Relaxed structures from a DFT study of an adlayer of CO on Ni(111)

They can include metastable forms and reference structures, such as a clean host or a free molecule. Learned potentials proposed many of the starting structures, and made any amorphous part.

A slab (CNi64O, net moment 38.6 μB), relaxed in rev-vdW-DF2 with the first 32 atoms held:
66
Lattice="9.8909 0 0 -4.9455 8.5658 0 0 0 22.5" pbc="T T F"
Ni 0 0 6
Ni 2.473 0 6
Ni 4.946 0 6
Ni 7.418 0 6
Ni -1.236 2.141 6
Ni 1.236 2.141 6
Ni 3.709 2.141 6
Ni 6.182 2.141 6
Ni -2.473 4.283 6
Ni 0 4.283 6
Ni 2.473 4.283 6
Ni 4.946 4.283 6
Ni -3.709 6.424 6
Ni -1.236 6.424 6
Ni 1.236 6.424 6
Ni 3.709 6.424 6
Ni 0 1.428 8.019
Ni 2.473 1.428 8.019
Ni 4.946 1.428 8.019
Ni 7.418 1.428 8.019
Ni -1.236 3.569 8.019
Ni 1.236 3.569 8.019
Ni 3.709 3.569 8.019
Ni 6.182 3.569 8.019
Ni -2.473 5.71 8.019
Ni 0 5.71 8.019
Ni 2.473 5.71 8.019
Ni 4.946 5.71 8.019
Ni -3.709 7.852 8.019
Ni -1.236 7.852 8.019
Ni 1.236 7.852 8.019
Ni 3.709 7.852 8.019
Ni 1.246 0.71 10.036
Ni 3.714 0.71 10.025
Ni 6.181 0.709 10.036
Ni 8.66 0.711 10.031
Ni 2.481 2.848 10.037
Ni 4.946 2.846 10.037
Ni 0.006 2.851 10.029
Ni 7.42 2.851 10.03
Ni -1.233 4.996 10.029
Ni 1.24 4.992 10.031
Ni 3.713 4.99 10.031
Ni 6.187 4.993 10.032
Ni -2.465 7.141 10.037
Ni 0.003 7.14 10.036
Ni 2.476 7.135 10.03
Ni 4.952 7.136 10.031
Ni -1.23 2.138 12.028
Ni 1.219 2.152 12.022
Ni 6.211 2.15 12.022
Ni -2.468 4.281 12.029
Ni 0.006 4.281 12.028
Ni 2.48 4.282 12.028
Ni 4.95 4.281 12.027
Ni -3.705 6.421 12.027
Ni -1.23 6.395 12.023
Ni 1.247 6.421 12.027
Ni 3.716 6.421 12.03
Ni -4.94 8.56 12.028
Ni 2.481 8.559 12.026
Ni 3.715 2.141 12.093
Ni -2.47 8.559 12.094
Ni 0.011 8.558 12.091
C 3.719 0.707 13.404
O 3.721 0.705 14.589

A slab (CNi64O, net moment 38.6 μB), relaxed in rev-vdW-DF2 with the first 32 atoms held:
66
Lattice="9.8909 0 0 -4.9455 8.5658 0 0 0 22.5" pbc="T T F"
Ni 0 0 6
Ni 2.473 0 6
Ni 4.946 0 6
Ni 7.418 0 6
Ni -1.236 2.141 6
Ni 1.236 2.141 6
Ni 3.709 2.141 6
Ni 6.182 2.141 6
Ni -2.473 4.283 6
Ni 0 4.283 6
Ni 2.473 4.283 6
Ni 4.946 4.283 6
Ni -3.709 6.424 6
Ni -1.236 6.424 6
Ni 1.236 6.424 6
Ni 3.709 6.424 6
Ni 0 1.428 8.019
Ni 2.473 1.428 8.019
Ni 4.946 1.428 8.019
Ni 7.418 1.428 8.019
Ni -1.236 3.569 8.019
Ni 1.236 3.569 8.019
Ni 3.709 3.569 8.019
Ni 6.182 3.569 8.019
Ni -2.473 5.71 8.019
Ni 0 5.71 8.019
Ni 2.473 5.71 8.019
Ni 4.946 5.71 8.019
Ni -3.709 7.852 8.019
Ni -1.236 7.852 8.019
Ni 1.236 7.852 8.019
Ni 3.709 7.852 8.019
Ni 1.246 0.707 10.039
Ni 3.713 0.708 10.033
Ni 6.179 0.706 10.038
Ni 8.659 0.712 10.031
Ni 2.475 2.849 10.029
Ni 4.95 2.849 10.03
Ni 0.003 2.852 10.031
Ni 7.421 2.853 10.032
Ni -1.232 5.002 10.038
Ni 1.238 4.993 10.029
Ni 3.713 4.993 10.031
Ni 6.189 4.994 10.03
Ni -2.467 7.136 10.033
Ni 0.002 7.136 10.034
Ni 2.475 7.137 10.029
Ni 4.951 7.137 10.029
Ni -1.232 2.14 12.029
Ni 1.239 2.139 12.026
Ni 6.187 2.138 12.027
Ni 3.713 2.164 12.022
Ni -2.467 4.282 12.026
Ni 0.004 4.282 12.026
Ni 2.477 4.28 12.028
Ni 4.952 4.28 12.028
Ni 1.264 6.409 12.022
Ni 3.714 6.423 12.028
Ni 6.164 6.409 12.022
Ni -4.941 8.565 12.026
Ni 2.477 8.563 12.026
Ni -1.233 6.418 12.1
Ni -2.471 8.564 12.095
Ni 0.007 8.563 12.099
C -1.236 7.851 13.413
O -1.232 7.848 14.598

A slab (CNi64O, net moment 38.6 μB), relaxed in rev-vdW-DF2 with the first 32 atoms held:
66
Lattice="9.8909 0 0 -4.9455 8.5658 0 0 0 22.5" pbc="T T F"
Ni 0 0 6
Ni 2.473 0 6
Ni 4.946 0 6
Ni 7.418 0 6
Ni -1.236 2.141 6
Ni 1.236 2.141 6
Ni 3.709 2.141 6
Ni 6.182 2.141 6
Ni -2.473 4.283 6
Ni 0 4.283 6
Ni 2.473 4.283 6
Ni 4.946 4.283 6
Ni -3.709 6.424 6
Ni -1.236 6.424 6
Ni 1.236 6.424 6
Ni 3.709 6.424 6
Ni 0 1.428 8.019
Ni 2.473 1.428 8.019
Ni 4.946 1.428 8.019
Ni 7.418 1.428 8.019
Ni -1.236 3.569 8.019
Ni 1.236 3.569 8.019
Ni 3.709 3.569 8.019
Ni 6.182 3.569 8.019
Ni -2.473 5.71 8.019
Ni 0 5.71 8.019
Ni 2.473 5.71 8.019
Ni 4.946 5.71 8.019
Ni -3.709 7.852 8.019
Ni -1.236 7.852 8.019
Ni 1.236 7.852 8.019
Ni 3.709 7.852 8.019
Ni 1.244 0.707 10.036
Ni 3.71 0.706 10.037
Ni 6.183 0.71 10.03
Ni 8.661 0.71 10.028
Ni 0.004 2.852 10.031
Ni 2.477 2.85 10.031
Ni 4.95 2.853 10.032
Ni 7.422 2.856 10.029
Ni -1.233 5 10.036
Ni 1.24 4.995 10.03
Ni 3.716 4.996 10.031
Ni 6.189 5.001 10.037
Ni -2.468 7.136 10.025
Ni -0.001 7.134 10.037
Ni 2.478 7.136 10.031
Ni 4.956 7.135 10.037
Ni 4.973 0.01 12.022
Ni 9.872 0.011 12.022
Ni -1.231 2.139 12.028
Ni 1.242 2.141 12.027
Ni 3.713 2.141 12.027
Ni 6.186 2.139 12.028
Ni 0.009 4.281 12.027
Ni 2.478 4.28 12.029
Ni 4.948 4.28 12.027
Ni 7.424 4.254 12.022
Ni 1.243 6.418 12.027
Ni 3.713 6.42 12.027
Ni 2.477 8.563 12.028
Ni 2.478 0.003 12.092
Ni -3.707 6.42 12.094
Ni -1.229 6.421 12.093
C -2.468 7.139 13.406
O -2.469 7.143 14.591

A slab (C4Ni64O4, net moment 34.6 μB), relaxed in rev-vdW-DF2 with the first 32 atoms held:
72
Lattice="9.8909 0 0 -4.9455 8.5658 0 0 0 22.5" pbc="T T F"
Ni 0 0 6
Ni 2.473 0 6
Ni 4.946 0 6
Ni 7.418 0 6
Ni -1.236 2.141 6
Ni 1.236 2.141 6
Ni 3.709 2.141 6
Ni 6.182 2.141 6
Ni -2.473 4.283 6
Ni 0 4.283 6
Ni 2.473 4.283 6
Ni 4.946 4.283 6
Ni -3.709 6.424 6
Ni -1.236 6.424 6
Ni 1.236 6.424 6
Ni 3.709 6.424 6
Ni 0 1.428 8.019
Ni 2.473 1.428 8.019
Ni 4.946 1.428 8.019
Ni 7.418 1.428 8.019
Ni -1.236 3.569 8.019
Ni 1.236 3.569 8.019
Ni 3.709 3.569 8.019
Ni 6.182 3.569 8.019
Ni -2.473 5.71 8.019
Ni 0 5.71 8.019
Ni 2.473 5.71 8.019
Ni 4.946 5.71 8.019
Ni -3.709 7.852 8.019
Ni -1.236 7.852 8.019
Ni 1.236 7.852 8.019
Ni 3.709 7.852 8.019
Ni 1.245 0.711 10.035
Ni 3.714 0.71 10.034
Ni 6.19 0.711 10.035
Ni 8.659 0.71 10.034
Ni 0.006 2.85 10.039
Ni 4.952 2.85 10.039
Ni 2.479 2.852 10.021
Ni 7.425 2.852 10.021
Ni -1.232 4.993 10.034
Ni 1.245 4.994 10.035
Ni 3.714 4.993 10.034
Ni 6.19 4.994 10.035
Ni -2.466 7.135 10.021
Ni 0.006 7.133 10.039
Ni 2.479 7.135 10.021
Ni 4.952 7.133 10.039
Ni 0.01 0.019 12.008
Ni 4.955 0.019 12.008
Ni 0.01 4.302 12.008
Ni 4.955 4.302 12.008
Ni -1.225 2.131 12.084
Ni 1.241 2.129 12.085
Ni 3.721 2.131 12.084
Ni 6.187 2.129 12.085
Ni 2.483 4.258 12.082
Ni 7.429 4.258 12.082
Ni -1.225 6.414 12.084
Ni 1.241 6.412 12.085
Ni 3.721 6.414 12.084
Ni 6.187 6.412 12.085
Ni -2.462 8.54 12.082
Ni 2.483 8.54 12.082
C 2.481 2.835 13.404
C 7.426 2.835 13.404
C -2.465 7.117 13.404
C 2.481 7.117 13.404
O 2.479 2.845 14.586
O 7.424 2.845 14.586
O -2.467 7.128 14.586
O 2.479 7.128 14.586

A slab (C4Ni64O4, net moment 35.1 μB), relaxed in rev-vdW-DF2 with the first 32 atoms held:
72
Lattice="9.8909 0 0 -4.9455 8.5658 0 0 0 22.5" pbc="T T F"
Ni 0 0 6
Ni 2.473 0 6
Ni 4.946 0 6
Ni 7.418 0 6
Ni -1.236 2.141 6
Ni 1.236 2.141 6
Ni 3.709 2.141 6
Ni 6.182 2.141 6
Ni -2.473 4.283 6
Ni 0 4.283 6
Ni 2.473 4.283 6
Ni 4.946 4.283 6
Ni -3.709 6.424 6
Ni -1.236 6.424 6
Ni 1.236 6.424 6
Ni 3.709 6.424 6
Ni 0 1.428 8.019
Ni 2.473 1.428 8.019
Ni 4.946 1.428 8.019
Ni 7.418 1.428 8.019
Ni -1.236 3.569 8.019
Ni 1.236 3.569 8.019
Ni 3.709 3.569 8.019
Ni 6.182 3.569 8.019
Ni -2.473 5.71 8.019
Ni 0 5.71 8.019
Ni 2.473 5.71 8.019
Ni 4.946 5.71 8.019
Ni -3.709 7.852 8.019
Ni -1.236 7.852 8.019
Ni 1.236 7.852 8.019
Ni 3.709 7.852 8.019
Ni 1.236 0.708 10.026
Ni 3.717 0.708 10.03
Ni 6.192 0.707 10.018
Ni 8.657 0.713 10.046
Ni 7.424 2.848 10.033
Ni 0.006 2.858 10.039
Ni 2.477 2.856 10.027
Ni 4.955 2.852 10.028
Ni -1.223 4.992 10.039
Ni 1.237 4.992 10.03
Ni 3.712 4.995 10.036
Ni 6.191 4.992 10.041
Ni -2.472 7.13 10.027
Ni 0.011 7.134 10.034
Ni 2.478 7.133 10.04
Ni 4.946 7.133 10.02
Ni 2.503 0.005 12.016
Ni 1.266 2.096 12.012
Ni 3.698 2.152 12.015
Ni 4.958 4.25 12.013
Ni -1.254 6.455 12.01
Ni 7.412 0.001 12.069
Ni -1.2 2.145 12.08
Ni 6.172 2.127 12.082
Ni -2.461 4.285 12.08
Ni 2.479 4.273 12.08
Ni -3.699 6.417 12.088
Ni 1.239 6.397 12.071
Ni 3.735 6.422 12.074
Ni -4.935 8.563 12.082
Ni 0.005 8.555 12.082
Ni 0.008 4.277 12.188
C 6.181 0.695 13.402
C -1.332 3.517 13.442
C 1.334 5.038 13.442
C 4.945 7.14 13.404
O 6.197 0.699 14.584
O -1.403 3.468 14.619
O 1.402 5.084 14.62
O 4.938 7.139 14.586

A slab (C4Ni64O4, net moment 35 μB), relaxed in rev-vdW-DF2 with the first 32 atoms held:
72
Lattice="9.8909 0 0 -4.9455 8.5658 0 0 0 22.5" pbc="T T F"
Ni 0 0 6
Ni 2.473 0 6
Ni 4.946 0 6
Ni 7.418 0 6
Ni -1.236 2.141 6
Ni 1.236 2.141 6
Ni 3.709 2.141 6
Ni 6.182 2.141 6
Ni -2.473 4.283 6
Ni 0 4.283 6
Ni 2.473 4.283 6
Ni 4.946 4.283 6
Ni -3.709 6.424 6
Ni -1.236 6.424 6
Ni 1.236 6.424 6
Ni 3.709 6.424 6
Ni 0 1.428 8.019
Ni 2.473 1.428 8.019
Ni 4.946 1.428 8.019
Ni 7.418 1.428 8.019
Ni -1.236 3.569 8.019
Ni 1.236 3.569 8.019
Ni 3.709 3.569 8.019
Ni 6.182 3.569 8.019
Ni -2.473 5.71 8.019
Ni 0 5.71 8.019
Ni 2.473 5.71 8.019
Ni 4.946 5.71 8.019
Ni -3.709 7.852 8.019
Ni -1.236 7.852 8.019
Ni 1.236 7.852 8.019
Ni 3.709 7.852 8.019
Ni 1.242 0.709 10.039
Ni 3.718 0.709 10.019
Ni 6.189 0.716 10.047
Ni 8.659 0.713 10.02
Ni 2.481 2.848 10.028
Ni 4.954 2.848 10.03
Ni 0.002 2.852 10.032
Ni 7.427 2.856 10.045
Ni -1.237 4.988 10.03
Ni 1.238 4.99 10.031
Ni 3.722 4.989 10.032
Ni 6.196 4.991 10.039
Ni -2.462 7.134 10.033
Ni 0.003 7.134 10.035
Ni 2.477 7.139 10.029
Ni 4.952 7.139 10.027
Ni 1.25 2.164 12.008
Ni 2.485 4.276 12.02
Ni 1.271 6.43 12.014
Ni 3.72 6.391 12.016
Ni -3.721 6.459 12.01
Ni -1.203 2.106 12.075
Ni 3.702 2.128 12.08
Ni 6.195 2.154 12.076
Ni 0.01 4.275 12.08
Ni 4.957 4.285 12.083
Ni -1.227 6.399 12.077
Ni -4.934 8.553 12.089
Ni -2.464 8.553 12.08
Ni 0.013 8.553 12.074
Ni 2.479 8.55 12.083
Ni -2.464 4.283 12.18
C 3.716 0.694 13.396
C 8.658 0.696 13.404
C 6.093 3.524 13.44
C -1.135 5.033 13.442
O 3.727 0.701 14.578
O 8.652 0.705 14.586
O 6.037 3.472 14.618
O -1.068 5.076 14.619

A slab (C4Ni64O4, net moment 35 μB), relaxed in rev-vdW-DF2 with the first 32 atoms held:
72
Lattice="9.8909 0 0 -4.9455 8.5658 0 0 0 22.5" pbc="T T F"
Ni 0 0 6
Ni 2.473 0 6
Ni 4.946 0 6
Ni 7.418 0 6
Ni -1.236 2.141 6
Ni 1.236 2.141 6
Ni 3.709 2.141 6
Ni 6.182 2.141 6
Ni -2.473 4.283 6
Ni 0 4.283 6
Ni 2.473 4.283 6
Ni 4.946 4.283 6
Ni -3.709 6.424 6
Ni -1.236 6.424 6
Ni 1.236 6.424 6
Ni 3.709 6.424 6
Ni 0 1.428 8.019
Ni 2.473 1.428 8.019
Ni 4.946 1.428 8.019
Ni 7.418 1.428 8.019
Ni -1.236 3.569 8.019
Ni 1.236 3.569 8.019
Ni 3.709 3.569 8.019
Ni 6.182 3.569 8.019
Ni -2.473 5.71 8.019
Ni 0 5.71 8.019
Ni 2.473 5.71 8.019
Ni 4.946 5.71 8.019
Ni -3.709 7.852 8.019
Ni -1.236 7.852 8.019
Ni 1.236 7.852 8.019
Ni 3.709 7.852 8.019
Ni 1.245 0.708 10.027
Ni 3.718 0.704 10.038
Ni 6.189 0.708 10.018
Ni 8.659 0.717 10.037
Ni 4.957 2.85 10.03
Ni 0.008 2.859 10.038
Ni 2.479 2.855 10.027
Ni 7.426 2.851 10.03
Ni -1.221 4.995 10.043
Ni 1.235 4.992 10.029
Ni 3.713 4.992 10.031
Ni 6.199 4.993 10.04
Ni -2.463 7.133 10.017
Ni 0.009 7.134 10.038
Ni 2.475 7.135 10.034
Ni 4.954 7.134 10.029
Ni 9.882 0.006 12.015
Ni 1.276 2.095 12.013
Ni 3.705 2.152 12.014
Ni 4.961 4.276 12.019
Ni 3.748 6.428 12.015
Ni 4.976 0.001 12.077
Ni -1.195 2.143 12.085
Ni 6.179 2.131 12.08
Ni -2.458 4.258 12.074
Ni 2.492 4.271 12.084
Ni -3.703 6.416 12.082
Ni 1.252 6.395 12.069
Ni -1.239 6.451 12.067
Ni -2.463 8.563 12.086
Ni 2.491 8.557 12.073
Ni 0.022 4.274 12.177
C 6.206 0.702 13.4
C -1.303 3.524 13.438
C 1.341 5.036 13.439
C -2.469 7.134 13.402
O 6.217 0.709 14.582
O -1.373 3.49 14.615
O 1.414 5.083 14.616
O -2.459 7.118 14.584

A slab (C6Ni64O6, net moment 32.8 μB), relaxed in rev-vdW-DF2 with the first 32 atoms held:
76
Lattice="9.8909 0 0 -4.9455 8.5658 0 0 0 22.5" pbc="T T F"
Ni 0 0 6
Ni 2.473 0 6
Ni 4.946 0 6
Ni 7.418 0 6
Ni -1.236 2.141 6
Ni 1.236 2.141 6
Ni 3.709 2.141 6
Ni 6.182 2.141 6
Ni -2.473 4.283 6
Ni 0 4.283 6
Ni 2.473 4.283 6
Ni 4.946 4.283 6
Ni -3.709 6.424 6
Ni -1.236 6.424 6
Ni 1.236 6.424 6
Ni 3.709 6.424 6
Ni 0 1.428 8.019
Ni 2.473 1.428 8.019
Ni 4.946 1.428 8.019
Ni 7.418 1.428 8.019
Ni -1.236 3.569 8.019
Ni 1.236 3.569 8.019
Ni 3.709 3.569 8.019
Ni 6.182 3.569 8.019
Ni -2.473 5.71 8.019
Ni 0 5.71 8.019
Ni 2.473 5.71 8.019
Ni 4.946 5.71 8.019
Ni -3.709 7.852 8.019
Ni -1.236 7.852 8.019
Ni 1.236 7.852 8.019
Ni 3.709 7.852 8.019
Ni 1.247 0.715 10.036
Ni 3.718 0.707 10.037
Ni 6.188 0.713 10.026
Ni 8.655 0.715 10.036
Ni 2.475 2.843 10.027
Ni 7.432 2.846 10.027
Ni 4.95 2.855 10.04
Ni -1.231 4.991 10.023
Ni 1.244 4.995 10.028
Ni 3.716 4.988 10.026
Ni 6.192 4.995 10.041
Ni -2.474 7.132 10.023
Ni 0.004 7.132 10.031
Ni 2.488 7.132 10.029
Ni 4.96 7.141 10.039
Ni 0.007 2.848 10.052
Ni 0.017 4.33 12.001
Ni -0.009 0.026 12.051
Ni 4.974 0.004 12.073
Ni 3.72 2.128 12.065
Ni 6.19 2.147 12.065
Ni -2.432 4.247 12.064
Ni 2.465 4.265 12.07
Ni 4.96 4.294 12.073
Ni -1.245 6.399 12.07
Ni 1.253 6.409 12.077
Ni 3.739 6.415 12.067
Ni -2.442 8.531 12.057
Ni 2.471 8.527 12.069
Ni -1.224 2.136 12.178
Ni 1.248 2.137 12.176
Ni -3.698 6.423 12.166
C 2.581 2.892 13.43
C 7.317 2.907 13.434
C 4.868 5.678 13.437
C -2.373 7.175 13.433
C 1.258 7.828 13.403
C -0.003 1.31 13.476
O 0.01 1.204 14.649
O 2.659 2.938 14.605
O 7.238 2.946 14.61
O 4.807 5.624 14.612
O -2.308 7.228 14.608
O 1.243 7.839 14.583

A slab (C6Ni64O6, net moment 33.3 μB), relaxed in rev-vdW-DF2 with the first 32 atoms held:
76
Lattice="9.8909 0 0 -4.9455 8.5658 0 0 0 22.5" pbc="T T F"
Ni 0 0 6
Ni 2.473 0 6
Ni 4.946 0 6
Ni 7.418 0 6
Ni -1.236 2.141 6
Ni 1.236 2.141 6
Ni 3.709 2.141 6
Ni 6.182 2.141 6
Ni -2.473 4.283 6
Ni 0 4.283 6
Ni 2.473 4.283 6
Ni 4.946 4.283 6
Ni -3.709 6.424 6
Ni -1.236 6.424 6
Ni 1.236 6.424 6
Ni 3.709 6.424 6
Ni 0 1.428 8.019
Ni 2.473 1.428 8.019
Ni 4.946 1.428 8.019
Ni 7.418 1.428 8.019
Ni -1.236 3.569 8.019
Ni 1.236 3.569 8.019
Ni 3.709 3.569 8.019
Ni 6.182 3.569 8.019
Ni -2.473 5.71 8.019
Ni 0 5.71 8.019
Ni 2.473 5.71 8.019
Ni 4.946 5.71 8.019
Ni -3.709 7.852 8.019
Ni -1.236 7.852 8.019
Ni 1.236 7.852 8.019
Ni 3.709 7.852 8.019
Ni 1.247 0.708 10.027
Ni 3.716 0.716 10.037
Ni 6.191 0.713 10.025
Ni 8.662 0.715 10.032
Ni 2.483 2.845 10.043
Ni 7.431 2.849 10.028
Ni 0.007 2.852 10.045
Ni 4.953 2.854 10.046
Ni -1.229 4.991 10.028
Ni 1.245 4.988 10.014
Ni 3.718 4.989 10.027
Ni 6.194 4.992 10.043
Ni -2.469 7.13 10.027
Ni 0.004 7.132 10.033
Ni 2.488 7.127 10.031
Ni 4.963 7.137 10.041
Ni 2.467 8.518 12.008
Ni 0.045 8.557 12.009
Ni 9.875 0.02 12.069
Ni 1.24 2.118 12.073
Ni 3.727 2.136 12.093
Ni 6.213 2.124 12.079
Ni -2.43 4.243 12.059
Ni 0.026 4.313 12.063
Ni 2.466 4.281 12.07
Ni 4.953 4.297 12.075
Ni -1.241 6.418 12.066
Ni 1.253 6.425 12.074
Ni 3.747 6.439 12.07
Ni -2.449 8.537 12.071
Ni -1.223 2.129 12.183
Ni -3.691 6.417 12.171
C 0.102 1.369 13.441
C 7.361 2.897 13.438
C 1.237 5.005 13.398
C 4.876 5.675 13.434
C -2.366 7.167 13.435
C 3.733 2.183 13.838
O 0.191 1.33 14.618
O 7.273 2.95 14.614
O 1.255 4.987 14.579
O 4.81 5.617 14.611
O -2.297 7.222 14.612
O 3.733 2.209 14.986

A slab (C6Ni64O6, net moment 33.1 μB), relaxed in rev-vdW-DF2 with the first 32 atoms held:
76
Lattice="9.8909 0 0 -4.9455 8.5658 0 0 0 22.5" pbc="T T F"
Ni 0 0 6
Ni 2.473 0 6
Ni 4.946 0 6
Ni 7.418 0 6
Ni -1.236 2.141 6
Ni 1.236 2.141 6
Ni 3.709 2.141 6
Ni 6.182 2.141 6
Ni -2.473 4.283 6
Ni 0 4.283 6
Ni 2.473 4.283 6
Ni 4.946 4.283 6
Ni -3.709 6.424 6
Ni -1.236 6.424 6
Ni 1.236 6.424 6
Ni 3.709 6.424 6
Ni 0 1.428 8.019
Ni 2.473 1.428 8.019
Ni 4.946 1.428 8.019
Ni 7.418 1.428 8.019
Ni -1.236 3.569 8.019
Ni 1.236 3.569 8.019
Ni 3.709 3.569 8.019
Ni 6.182 3.569 8.019
Ni -2.473 5.71 8.019
Ni 0 5.71 8.019
Ni 2.473 5.71 8.019
Ni 4.946 5.71 8.019
Ni -3.709 7.852 8.019
Ni -1.236 7.852 8.019
Ni 1.236 7.852 8.019
Ni 3.709 7.852 8.019
Ni 1.242 0.713 10.037
Ni 3.718 0.714 10.038
Ni 6.186 0.709 10.024
Ni 8.664 0.709 10.024
Ni 0.018 2.847 10.026
Ni 4.943 2.846 10.025
Ni 7.425 2.848 10.033
Ni -1.226 4.993 10.025
Ni 1.241 4.997 10.034
Ni 3.717 4.997 10.034
Ni 6.186 4.992 10.025
Ni -2.465 7.139 10.039
Ni 0.014 7.129 10.027
Ni 4.946 7.129 10.025
Ni 2.48 2.854 10.057
Ni 2.48 7.13 10.053
Ni 7.43 0.047 12
Ni -2.462 4.305 11.998
Ni 2.484 4.32 12.047
Ni 2.484 0.013 12.06
Ni -1.226 2.126 12.069
Ni 6.193 2.128 12.071
Ni -0.009 4.246 12.061
Ni 4.977 4.247 12.06
Ni -3.699 6.412 12.065
Ni -1.227 6.409 12.064
Ni 0.036 8.528 12.062
Ni 4.933 8.528 12.065
Ni 1.246 2.137 12.165
Ni 3.722 2.138 12.167
Ni 1.247 6.42 12.18
Ni 3.72 6.42 12.18
C -0.101 2.895 13.432
C 5.063 2.894 13.432
C -0.1 7.176 13.432
C 5.061 7.172 13.434
C 2.483 1.338 13.466
C 2.475 5.6 13.477
O 2.483 1.23 14.638
O -0.161 2.946 14.608
O 5.123 2.95 14.608
O 2.481 5.49 14.649
O -0.18 7.226 14.607
O 5.138 7.222 14.609

A slab (C6Ni64O6, net moment 33.3 μB), relaxed in rev-vdW-DF2 with the first 32 atoms held:
76
Lattice="9.8909 0 0 -4.9455 8.5658 0 0 0 22.5" pbc="T T F"
Ni 0 0 6
Ni 2.473 0 6
Ni 4.946 0 6
Ni 7.418 0 6
Ni -1.236 2.141 6
Ni 1.236 2.141 6
Ni 3.709 2.141 6
Ni 6.182 2.141 6
Ni -2.473 4.283 6
Ni 0 4.283 6
Ni 2.473 4.283 6
Ni 4.946 4.283 6
Ni -3.709 6.424 6
Ni -1.236 6.424 6
Ni 1.236 6.424 6
Ni 3.709 6.424 6
Ni 0 1.428 8.019
Ni 2.473 1.428 8.019
Ni 4.946 1.428 8.019
Ni 7.418 1.428 8.019
Ni -1.236 3.569 8.019
Ni 1.236 3.569 8.019
Ni 3.709 3.569 8.019
Ni 6.182 3.569 8.019
Ni -2.473 5.71 8.019
Ni 0 5.71 8.019
Ni 2.473 5.71 8.019
Ni 4.946 5.71 8.019
Ni -3.709 7.852 8.019
Ni -1.236 7.852 8.019
Ni 1.236 7.852 8.019
Ni 3.709 7.852 8.019
Ni 1.248 0.703 10.029
Ni 3.719 0.707 10.02
Ni 6.188 0.713 10.045
Ni 8.658 0.709 10.028
Ni 2.476 2.848 10.023
Ni 7.426 2.848 10.042
Ni 0.002 2.855 10.032
Ni 4.965 2.853 10.038
Ni -1.232 4.999 10.026
Ni 1.242 4.997 10.022
Ni 3.717 4.997 10.039
Ni 6.191 4.991 10.028
Ni -2.468 7.123 10.041
Ni 0.009 7.131 10.044
Ni 2.485 7.135 10.028
Ni 4.945 7.139 10.038
Ni 3.701 2.159 12.005
Ni 2.455 4.236 12.006
Ni 0.039 0.019 12.069
Ni -1.209 2.116 12.08
Ni 1.256 2.139 12.079
Ni 6.194 2.137 12.092
Ni -2.44 4.282 12.064
Ni 0.019 4.306 12.066
Ni 4.938 4.283 12.084
Ni 1.289 6.404 12.066
Ni 6.153 6.427 12.061
Ni -2.45 8.545 12.071
Ni 2.479 8.538 12.067
Ni -0.013 8.561 12.077
Ni -1.227 6.419 12.168
Ni 3.72 6.414 12.181
C 0.037 1.419 13.405
C -1.211 4.904 13.428
C 5.039 5.663 13.44
C 2.401 7.177 13.438
C -1.243 7.943 13.439
C 6.284 2.147 13.835
O 0.018 1.421 14.587
O -1.227 4.812 14.604
O 5.129 5.614 14.616
O 2.324 7.236 14.614
O -1.225 8.019 14.617
O 6.333 2.15 14.982

A slab (C8Ni64O8, net moment 31.3 μB), relaxed in rev-vdW-DF2 with the first 32 atoms held:
80
Lattice="9.8909 0 0 -4.9455 8.5658 0 0 0 22.5" pbc="T T F"
Ni 0 0 6
Ni 2.473 0 6
Ni 4.946 0 6
Ni 7.418 0 6
Ni -1.236 2.141 6
Ni 1.236 2.141 6
Ni 3.709 2.141 6
Ni 6.182 2.141 6
Ni -2.473 4.283 6
Ni 0 4.283 6
Ni 2.473 4.283 6
Ni 4.946 4.283 6
Ni -3.709 6.424 6
Ni -1.236 6.424 6
Ni 1.236 6.424 6
Ni 3.709 6.424 6
Ni 0 1.428 8.019
Ni 2.473 1.428 8.019
Ni 4.946 1.428 8.019
Ni 7.418 1.428 8.019
Ni -1.236 3.569 8.019
Ni 1.236 3.569 8.019
Ni 3.709 3.569 8.019
Ni 6.182 3.569 8.019
Ni -2.473 5.71 8.019
Ni 0 5.71 8.019
Ni 2.473 5.71 8.019
Ni 4.946 5.71 8.019
Ni -3.709 7.852 8.019
Ni -1.236 7.852 8.019
Ni 1.236 7.852 8.019
Ni 3.709 7.852 8.019
Ni 1.241 0.713 10.025
Ni 3.72 0.714 10.025
Ni 6.186 0.713 10.025
Ni 8.665 0.714 10.025
Ni 0.008 2.838 10.032
Ni 4.953 2.838 10.032
Ni -1.226 4.997 10.025
Ni 1.241 4.996 10.025
Ni 3.719 4.997 10.025
Ni 6.186 4.996 10.025
Ni 0.008 7.121 10.031
Ni 4.953 7.121 10.032
Ni 2.48 2.851 10.054
Ni 7.426 2.851 10.054
Ni -2.465 7.134 10.053
Ni 2.48 7.134 10.054
Ni 2.484 0.036 12.035
Ni 7.43 0.036 12.035
Ni 0.01 4.235 12.029
Ni 4.956 4.234 12.03
Ni -2.462 4.319 12.035
Ni 2.484 4.32 12.036
Ni 0.011 8.517 12.031
Ni 4.957 8.518 12.029
Ni -1.224 2.133 12.161
Ni 1.248 2.134 12.163
Ni 3.722 2.133 12.161
Ni 6.193 2.133 12.163
Ni -3.697 6.416 12.163
Ni -1.224 6.417 12.161
Ni 1.248 6.416 12.164
Ni 3.722 6.417 12.161
C 2.483 1.31 13.465
C 7.43 1.31 13.465
C 0.009 2.962 13.459
C 4.955 2.96 13.459
C -2.462 5.593 13.465
C 2.484 5.593 13.464
C 0.01 7.244 13.46
C 4.955 7.244 13.459
O 2.485 1.194 14.635
O 7.431 1.195 14.635
O 0.009 3.084 14.628
O 4.954 3.082 14.629
O -2.46 5.477 14.635
O 2.486 5.478 14.635
O 0.009 7.365 14.63
O 4.955 7.366 14.629
